Relaxed structures: P42/mnm MnF2(110) on F-43m CdTe(100)

2 cells of MnF2(110) on 2 of CdTe(100), with [1-10] along [001]; the film is strained by −0.8% and −4.5% in the plane and +2.9% along its normal. The learned potential PET-MAD placed the film on the substrate, for up to three pairs of terminations. DFT then relaxed up to 6 Å on each side of the interface, with the rest of the substrate held and the rest of the film rigid, and the same atoms of each slab alone.

The interface (14 Cd, 48 F, 24 Mn and 14 Te atoms), relaxed in r2SCAN+rVV10:
100
Lattice="4.6152 4.6152 0 -4.6152 4.6152 0 0 0 56" pbc="T T F"
Cd 2.305 2.304 6.815
Te 0.319 6.923 6.847
Te -0.323 2.311 6.851
Cd 0 0.001 8.527
Cd 0 4.618 8.531
Te -2.309 4.63 10.177
Te 2.308 4.602 10.177
Cd -2.308 2.308 11.802
Cd 2.308 2.308 11.802
Te 0 2.308 13.434
Te 0 6.923 13.434
Cd 0 0 15.066
Cd 0 4.615 15.066
Te -2.308 4.615 16.697
Te 2.308 4.615 16.697
Cd -2.308 2.308 18.329
Cd 2.308 2.308 18.329
Te 0 2.308 19.961
Te 0 6.923 19.961
Cd 0 0 21.593
Cd 0 4.615 21.593
Te -2.297 4.634 23.256
Te 2.281 4.559 23.256
Cd 2.277 6.902 24.85
Cd 2.263 2.281 25.002
Te -0.122 1.941 26.649
Te 0.024 7.242 26.585
Cd 0.002 4.597 26.986
F 1.564 4.108 28.872
F -1.598 5.233 28.961
Mn 2.412 2.464 29.856
F -0.597 8.368 29.935
Mn -3.09 3.889 30.036
Mn 3.331 5.697 30.045
F 1.37 6.41 30.029
F 0.8 1.227 30.162
F -1.129 3.144 30.293
Mn 0.112 4.783 30.292
F 1.469 3.691 31.448
F -1.164 5.96 31.445
F -3.262 3.74 32.122
F 3.371 5.72 32.144
F -0.749 3.815 33.427
Mn 0.084 0.143 33.486
Mn -2.219 2.456 33.486
Mn 1.33 3.682 33.533
F 0.921 5.718 33.501
Mn -1.153 5.852 33.538
F 1.434 1.612 33.554
F -1.264 7.913 33.648
F -1.059 1.309 34.866
F -3.366 3.616 34.866
F 1.249 3.616 35.625
F -1.059 5.924 35.625
F 1 1.06 37.005
Mn -1.059 1.309 37.005
Mn 2.402 2.463 37.005
F -1.308 3.368 37.005
Mn -3.366 3.616 37.005
F 3.805 3.865 37.005
Mn 0.095 4.77 37.005
F 1.498 6.173 37.005
F 1.249 3.616 38.386
F -1.059 5.924 38.386
F -1.059 1.309 39.145
F -3.366 3.616 39.145
Mn 0.095 0.155 40.525
F 1.498 1.558 40.525
Mn -2.213 2.463 40.525
F 3.307 3.368 40.525
Mn 1.249 3.616 40.525
F -0.81 3.865 40.525
F 1 5.675 40.525
Mn -1.059 5.924 40.525
F -1.059 1.309 41.906
F -3.366 3.616 41.906
F 1.249 3.616 42.665
F -1.059 5.924 42.665
F 1 1.06 44.045
Mn -1.059 1.309 44.045
Mn 2.402 2.463 44.045
F -1.308 3.368 44.045
Mn -3.366 3.616 44.045
F 3.805 3.865 44.045
Mn 0.095 4.77 44.045
F 1.498 6.173 44.045
F 1.249 3.616 45.425
F -1.059 5.924 45.425
F -1.059 1.309 46.185
F -3.366 3.616 46.185
Mn 0.095 0.155 47.565
F 1.498 1.558 47.565
Mn -2.213 2.463 47.565
F 3.307 3.368 47.565
Mn 1.249 3.616 47.565
F -0.81 3.865 47.565
F 1 5.675 47.565
Mn -1.059 5.924 47.565
F -1.059 1.309 48.945
F -3.366 3.616 48.945

The strained slab of P42/mnm MnF2(110) alone (48 F and 24 Mn atoms), relaxed in r2SCAN+rVV10:
72
Lattice="4.6152 4.6152 0 -4.6152 4.6152 0 0 0 33.6" pbc="T T F"
F 1.224 3.606 6.735
F -1.083 5.914 6.735
Mn 2.38 2.454 7.919
Mn 0.072 4.761 7.919
F 0.932 1.008 7.982
F -1.375 3.316 7.982
F 3.825 3.9 7.974
F 1.517 6.208 7.974
Mn -1.083 1.3 8.156
Mn -3.39 3.608 8.156
F 1.226 3.608 9.429
F -1.08 5.918 9.43
F -1.084 1.299 10.18
F -3.389 3.608 10.18
Mn 1.225 3.608 11.504
F -0.831 3.86 11.55
Mn -1.082 5.916 11.505
Mn 0.071 0.146 11.576
F 1.477 1.552 11.55
Mn -2.236 2.454 11.576
F 3.281 3.357 11.551
F 0.974 5.664 11.551
F -1.082 1.3 12.901
F -3.39 3.608 12.901
F 1.226 3.608 13.66
F -1.082 5.915 13.66
F 0.977 1.051 15.04
Mn -1.082 1.3 15.04
Mn 2.379 2.454 15.04
F -1.331 3.359 15.04
Mn -3.39 3.608 15.04
F 3.782 3.857 15.04
Mn 0.072 4.761 15.04
F 1.474 6.164 15.04
F 1.226 3.608 16.42
F -1.082 5.915 16.42
F -1.082 1.3 17.18
F -3.39 3.608 17.18
Mn 0.072 0.146 18.56
F 1.474 1.549 18.56
Mn -2.236 2.454 18.56
F 3.284 3.359 18.56
Mn 1.226 3.608 18.56
F -0.833 3.857 18.56
F 0.977 5.666 18.56
Mn -1.082 5.915 18.56
F -1.082 1.3 19.94
F -3.39 3.608 19.94
F 1.226 3.608 20.699
F -1.082 5.915 20.699
F 0.977 1.051 22.08
Mn -1.082 1.3 22.08
Mn 2.379 2.454 22.08
F -1.331 3.359 22.08
Mn -3.39 3.608 22.08
F 3.782 3.857 22.08
Mn 0.072 4.761 22.08
F 1.474 6.164 22.08
F 1.226 3.608 23.46
F -1.082 5.915 23.46
F -1.082 1.3 24.219
F -3.39 3.608 24.219
Mn 0.072 0.146 25.599
F 1.474 1.549 25.599
Mn -2.236 2.454 25.599
F 3.284 3.359 25.599
Mn 1.226 3.608 25.599
F -0.833 3.857 25.599
F 0.977 5.666 25.599
Mn -1.082 5.915 25.599
F -1.082 1.3 26.98
F -3.39 3.608 26.98

The interface (14 Cd, 48 F, 24 Mn and 14 Te atoms), relaxed in r2SCAN+rVV10:
100
Lattice="4.6152 4.6152 0 -4.6152 4.6152 0 0 0 57.6" pbc="T T F"
Te -0.024 2.299 6.575
Cd 0.002 0.595 8.645
Cd 0.013 4.02 8.635
Te -2.304 4.622 10.159
Te 2.309 4.622 10.171
Cd -2.283 6.926 11.815
Cd 2.286 6.935 11.816
Te 0 2.308 13.437
Te 0 6.923 13.437
Cd 0 0 15.069
Cd 0 4.615 15.069
Te -2.308 4.615 16.7
Te 2.308 4.615 16.7
Cd -2.308 2.308 18.332
Cd 2.308 2.308 18.332
Te 0 2.308 19.964
Te 0 6.923 19.964
Cd 0 0 21.595
Cd 0 4.615 21.595
Te -2.308 4.615 23.227
Te 2.308 4.615 23.227
Cd 2.17 2.295 24.8
Cd -2.15 2.277 24.886
Te -0.05 6.988 26.326
Te 0.067 2.67 26.571
Cd -4.14 4.818 27.616
Cd -0.495 5.489 28.583
Te -2.358 3.694 29.363
F -0.096 6.362 30.649
F 2.185 4.12 30.708
Mn 1.073 5.229 32.045
Mn -1.279 7.571 31.959
F -0.356 3.809 32.147
Mn -2.43 4.103 32.111
F -2.719 6.165 32.075
Mn -0.114 1.796 32.219
F 0.115 9.01 32.158
F 2.486 6.643 32.272
F -0.136 6.406 33.398
F 2.198 4.052 33.456
F -0.082 1.794 34.239
F -2.412 4.115 34.178
Mn 2.199 4.085 35.548
F 1.942 6.143 35.541
Mn -0.109 6.399 35.516
Mn -1.27 2.944 35.567
F 0.144 4.351 35.557
Mn -3.562 5.238 35.582
F -2.154 6.649 35.58
F -0.362 8.447 35.559
F -0.109 1.781 36.907
F -2.417 4.088 36.907
F 2.198 4.088 37.666
F -0.109 6.396 37.666
Mn -0.109 1.781 39.046
F -0.358 3.839 39.046
Mn -2.417 4.088 39.046
Mn 1.044 5.242 39.046
F -2.666 6.147 39.046
F 2.447 6.645 39.046
Mn -1.263 7.55 39.046
F 0.14 8.952 39.046
F 2.198 4.088 40.426
F -0.109 6.396 40.426
F -0.109 1.781 41.186
F -2.417 4.088 41.186
Mn -1.263 2.934 42.566
Mn 2.198 4.088 42.566
F 0.14 4.337 42.566
Mn -3.571 5.242 42.566
F 1.949 6.147 42.566
Mn -0.109 6.396 42.566
F -2.168 6.645 42.566
F -0.358 8.455 42.566
F -0.109 1.781 43.946
F -2.417 4.088 43.946
F 2.198 4.088 44.705
F -0.109 6.396 44.705
Mn -0.109 1.781 46.086
F -0.358 3.839 46.086
Mn -2.417 4.088 46.086
Mn 1.044 5.242 46.086
F -2.666 6.147 46.086
F 2.447 6.645 46.086
Mn -1.263 7.55 46.086
F 0.14 8.952 46.086
F 2.198 4.088 47.466
F -0.109 6.396 47.466
F -0.109 1.781 48.225
F -2.417 4.088 48.225
Mn -1.263 2.934 49.605
Mn 2.198 4.088 49.605
F 0.14 4.337 49.605
Mn -3.571 5.242 49.605
F 1.949 6.147 49.605
Mn -0.109 6.396 49.605
F -2.168 6.645 49.605
F -0.358 8.455 49.605
F -0.109 1.781 50.986
F -2.417 4.088 50.986
